Relaxed structures from a DFT study of these cases:
- tris(acetylacetonato)ruthenium adsorbed on amorphous MoO3 with 4.1 OH per nm² (a model of molybdenum's native oxide)
- the reaction O-H* + Ru(acac)3 → O-Ru(acac)2* + Hacac (Ru(acac)3 = tris(acetylacetonato)ruthenium) on amorphous MoO3 with 4.1 OH per nm² (a model of molybdenum's native oxide)

They can include metastable forms and reference structures, such as a clean host or a free molecule. Learned potentials proposed many of the starting structures, and made any amorphous part.

A slab (C10H19Mo24O79Ru, net moment 1 μB), relaxed in r2SCAN+rVV10 with the first 43 atoms held:
133
Lattice="13 0 0 -6.5 11.2583 0 0 0 35" pbc="T T F"
O -2.151 4.494 6
O -0.95 9.185 7.228
O 8.567 1.091 7.396
Mo -2.117 4.834 7.626
O -1.539 6.527 7.747
O 6.435 5.624 7.984
O 9.152 5.327 8.115
O -0.499 4.087 8.322
O 10.257 3.019 8.429
O 5.813 8.746 8.506
O 2.169 2.164 8.592
O 3.189 4.625 8.637
Mo -1.074 8.255 8.609
O 0.763 7.199 8.722
Mo 8.963 1.84 8.828
O 2.924 8.847 8.979
O 7.749 3.328 9.081
Mo 7.602 5.463 9.164
O -2.623 8.65 9.317
O 4.824 2.537 9.488
Mo 2.947 3.269 9.6
O 0.022 9.267 9.84
O 9.829 0.616 9.915
O -0.38 1.605 9.936
O 7.693 7.056 9.885
Mo 1.635 8.255 9.87
Mo -0.291 3.282 9.985
O -5.095 9.765 10.029
O 7.378 1.193 10.089
Mo 6.277 8.704 10.109
O -2.503 11.09 10.23
Mo 6.331 2.698 10.397
O 1.331 3.843 10.587
O 6.424 4.612 10.554
O -1.199 6.78 10.633
O 5.244 7.024 10.683
O 5.21 9.742 10.908
Mo -3.538 9.984 10.949
O 9.081 5.018 10.977
O -1.529 3.874 11.064
O 2.178 7.141 11.236
O 3.85 4.557 11.278
O 2.118 9.838 11.312
O 3.054 2.056 11.445
Mo 9.028 0.25 11.621
O 9.093 2.451 11.698
Mo 4.905 5.763 11.884
O -2.701 8.595 11.986
O 5.977 2.439 12.056
Mo 9.674 4.04 12.28
Mo -1.507 7.228 12.257
O 7.173 8.302 12.336
O -4.083 10.916 12.342
O 10.334 0.19 12.652
O 0.157 7.723 12.773
O 7.561 0.529 12.858
O -2.139 5.742 12.945
Mo 2.804 1.719 13.134
O 0.918 2.154 13.073
O 6.129 5.139 13.075
O 3.907 6.659 13.083
Mo 1.947 7.021 13.216
O 11.098 3.068 13.53
O 4.581 0.706 13.604
O 8.603 4.374 13.616
O 1.463 5.518 13.8
O 3.437 3.096 13.86
Mo 6.3 1.173 13.993
Mo 7.117 8.387 14.072
Mo -0.509 2.245 14.255
O -1.868 7.996 14.454
O 2.17 8.105 14.52
O 6.54 2.844 14.645
O 5.672 9.193 14.627
O 12.05 0.629 14.741
O 7.248 6.717 14.809
O -4.479 9.18 14.769
O 2.2 0.79 14.898
Mo 6.724 4.766 14.891
H -2.196 10.726 14.932
H 2.857 9.479 15.032
O 3.277 10.329 15.33
O 6.588 0.225 15.35
O -0.082 3.102 15.673
O 5.305 4.995 15.724
H 8.547 6.838 15.773
O -2.422 10.372 15.82
Mo -2.459 8.371 16.025
H -1.055 4.37 16.244
Mo 4.871 10.46 16.226
O 7.963 4.626 16.277
O -3.637 6.855 16.339
Mo -4.35 11.069 16.395
O -1.702 5.088 16.456
O -6.066 10.721 16.618
O -1.2 8.072 17.079
Mo 9.62 4.779 17.181
O 10.971 0.571 17.259
O 4.899 9.135 17.269
O -3.826 9.312 17.382
O 9.777 3.025 17.492
O 2.564 0.885 17.625
H -4.564 8.772 17.687
H 0.036 10.595 17.848
H 5.471 0.738 18.08
H 1.415 3.298 18.325
O 8.518 0.626 18.417
C 6.233 0.11 18.548
Ru 10.238 1.633 18.716
O 9.444 5.433 18.72
C 7.409 0.944 18.947
O -1.038 2.623 18.992
C 0.044 2.091 19.387
C 1.231 2.996 19.358
H -0.724 10.917 19.431
H 2.123 2.518 19.751
O 10.832 0.205 19.918
C 0.15 0.765 19.855
C 7.222 1.999 19.864
H 1 3.9 19.925
H 5.503 9.085 19.91
H 1.139 0.405 20.096
C 5.581 11.179 20.114
H 6.207 2.179 20.189
O 9.48 2.713 20.188
C 8.215 2.784 20.434
C 5.8 9.811 20.672
H 8.169 4.806 21.029
H 6.838 9.646 20.951
C 7.869 3.838 21.436
H 5.151 9.655 21.535
H 6.808 3.848 21.673
H 8.451 3.678 22.346

A slab (C10H19Mo24O79Ru, net moment 1 μB), relaxed in r2SCAN+rVV10 with the first 43 atoms held:
133
Lattice="13 0 0 -6.5 11.2583 0 0 0 35" pbc="T T F"
O -2.15 4.494 6
O -0.95 9.185 7.229
O 8.567 1.091 7.396
Mo -2.117 4.834 7.626
O -1.539 6.527 7.747
O 6.435 5.624 7.984
O 9.152 5.327 8.115
O -0.499 4.086 8.322
O 10.257 3.019 8.43
O 5.812 8.746 8.506
O 2.169 2.164 8.592
O 3.189 4.625 8.637
Mo -1.074 8.255 8.609
O 0.763 7.199 8.722
Mo 8.962 1.84 8.828
O 2.924 8.847 8.979
O 7.749 3.328 9.081
Mo 7.602 5.463 9.164
O -2.623 8.65 9.317
O 4.824 2.537 9.488
Mo 2.947 3.269 9.6
O 0.022 9.267 9.84
O 9.829 0.616 9.915
O -0.38 1.605 9.937
O 7.693 7.056 9.885
Mo 1.635 8.255 9.87
Mo -0.29 3.282 9.985
O -5.095 9.765 10.029
O 7.378 1.193 10.089
Mo 6.277 8.704 10.109
O -2.503 11.09 10.23
Mo 6.331 2.698 10.397
O 1.331 3.843 10.587
O 6.424 4.612 10.554
O -1.199 6.78 10.633
O 5.244 7.024 10.683
O 5.21 9.742 10.908
Mo -3.538 9.984 10.949
O 9.081 5.018 10.977
O -1.529 3.874 11.064
O 2.178 7.141 11.236
O 3.85 4.557 11.278
O 2.118 9.838 11.312
O 3.054 2.056 11.445
Mo 9.03 0.249 11.621
O 9.093 2.452 11.698
Mo 4.905 5.762 11.884
O -2.7 8.595 11.986
O 5.976 2.439 12.056
Mo 9.674 4.041 12.28
Mo -1.507 7.227 12.257
O 7.174 8.303 12.336
O -4.083 10.916 12.341
O 10.336 0.19 12.652
O 0.157 7.722 12.773
O 7.562 0.528 12.858
O -2.14 5.741 12.945
Mo 2.803 1.721 13.135
O 0.918 2.157 13.073
O 6.131 5.14 13.074
O 3.908 6.659 13.084
Mo 1.948 7.021 13.215
O 11.096 3.068 13.529
O 4.58 0.709 13.605
O 8.6 4.375 13.615
O 1.463 5.519 13.801
O 3.436 3.098 13.86
Mo 6.301 1.172 13.993
Mo 7.119 8.387 14.072
Mo -0.51 2.246 14.255
O -1.866 7.998 14.453
O 2.169 8.106 14.519
O 6.548 2.841 14.643
O 5.673 9.19 14.63
O 12.051 0.629 14.739
O 7.257 6.716 14.806
O -4.478 9.182 14.769
O 2.198 0.792 14.897
Mo 6.737 4.765 14.886
H -2.198 10.731 14.93
H 2.857 9.479 15.03
O 3.279 10.329 15.326
O 6.587 0.223 15.35
O -0.084 3.102 15.673
O 5.319 4.991 15.723
H 8.554 6.84 15.772
O -2.422 10.377 15.818
Mo -2.455 8.376 16.024
Mo 4.87 10.46 16.225
H -1.049 4.376 16.251
O 7.977 4.626 16.274
O -3.631 6.859 16.34
Mo -4.351 11.071 16.394
O -1.693 5.095 16.465
O -6.067 10.719 16.617
O -1.195 8.08 17.078
Mo 9.627 4.786 17.186
O 10.97 0.573 17.256
O 4.895 9.137 17.271
O -3.824 9.315 17.382
O 9.791 3.033 17.504
O 2.56 0.887 17.624
H -4.559 8.773 17.687
H 5.645 0.744 17.842
H 0.05 10.504 18.058
H 1.433 3.302 18.341
O 8.523 0.646 18.428
C 6.234 0.159 18.555
Ru 10.252 1.636 18.72
O 9.442 5.443 18.723
C 7.422 0.962 18.979
O -1.017 2.615 18.99
C 0.063 2.082 19.391
C 1.25 2.987 19.371
H -0.913 11.193 19.404
H 2.142 2.502 19.757
O 10.845 0.201 19.915
C 0.164 0.755 19.859
C 7.254 2 19.918
H 1.02 3.883 19.95
H 5.497 9.078 19.906
H 1.152 0.393 20.101
C 5.593 11.171 20.112
O 9.516 2.718 20.201
H 6.246 2.176 20.265
C 8.257 2.783 20.473
C 5.807 9.801 20.666
H 6.846 9.627 20.935
H 8.204 4.804 21.073
C 7.927 3.832 21.487
H 5.166 9.649 21.536
H 6.873 3.83 21.753
H 8.536 3.678 22.379
